Computed properties of V7Ru5 (Cmmm)

The starting structure is a guess, made by putting other elements into another crystal's structure, and relaxing or resizing it with learned potentials.

Our DFT code relaxed the cell in r2SCAN, with our DFT code's soft PAW datasets, plane waves to 500 eV, Gaussian smearing of 0.1 eV. That geometry also served for the hybrid HSE06 (our DFT code). A copy was also relaxed with PBEsol (our DFT code) and the machine-learned potential PET-MAD-S 1.6.

Computing times, on virtual CPUs of a shared AMD EPYC server
Method | k-points | One run
r2SCAN (our DFT code) | 9×9×6 | 89 s on 2 CPUs
r2SCAN (VASP) | 9×9×6 | not given
PBEsol (our DFT code) | 9×9×6 | 92 s on 1 CPU
r2SCAN (our DFT code, second run) | 9×9×6 | 84 s on 1 CPU
HSE06 (our DFT code) | 9×9×6 | 3 min on 16 CPUs
HISS (our DFT code) | 9×9×6 | 4.2 min on 16 CPUs
PET-MAD-S 1.6 | n/a | under 1 s on 1 CPU
One run is the wall time to compute the 12-atom cell from scratch, at fixed geometry with those k-points, plus any analysis of its bands, orbitals and charges, which differs between methods.

HSE06 tends to make a metal's bands too wide and its moments too large, so a GGA is often nearer to measurement. The density of states is a broadened average over interpolated bands, and can be 20% or more from the value at the Fermi level itself.

The crystal is orthorhombic (Cmmm). Its primitive cell in extended XYZ format, in Å:
12
Lattice="2.105 -6.321 0 2.105 6.321 0 0 0 5.9644" pbc="T T T"
V 0 0 0
V 2.105 0 1.456
V 2.105 0 4.508
V 2.105 -4.265 1.46
V 2.105 4.265 4.504
V 2.105 4.265 1.46
V 2.105 -4.265 4.504
Ru 0 0 2.982
Ru 2.105 -2.122 0
Ru 2.105 2.122 0
Ru 2.105 -2.12 2.982
Ru 2.105 2.12 2.982

At 0 K, PBEsol finds no imaginary vibration at the zone centre.

Property | r2SCAN | HSE06 | PBEsol | PET-MAD-S 1.6
Formation energy (eV/atom) | −0.350 | n/a | −0.288 | −0.357
Volume per atom (Å³) | 13.23 | n/a | 13.01 | 13.29
Bulk modulus (GPa) | n/a | n/a | 268 | 191
Density of states within 0.4 eV of E_F (states/eV per atom) | 1.05 | 0.77 | 1.09 | n/a
Shear modulus (GPa) | n/a | n/a | 115 | 87
Debye temperature from elasticity (K) | n/a | n/a | 501 | 437
Highest phonon at Γ (cm⁻¹) | n/a | n/a | 300 | 296

It has no band gap in r2SCAN, and the states at the Fermi level are mainly V d. It has none in HSE06 or HISS either.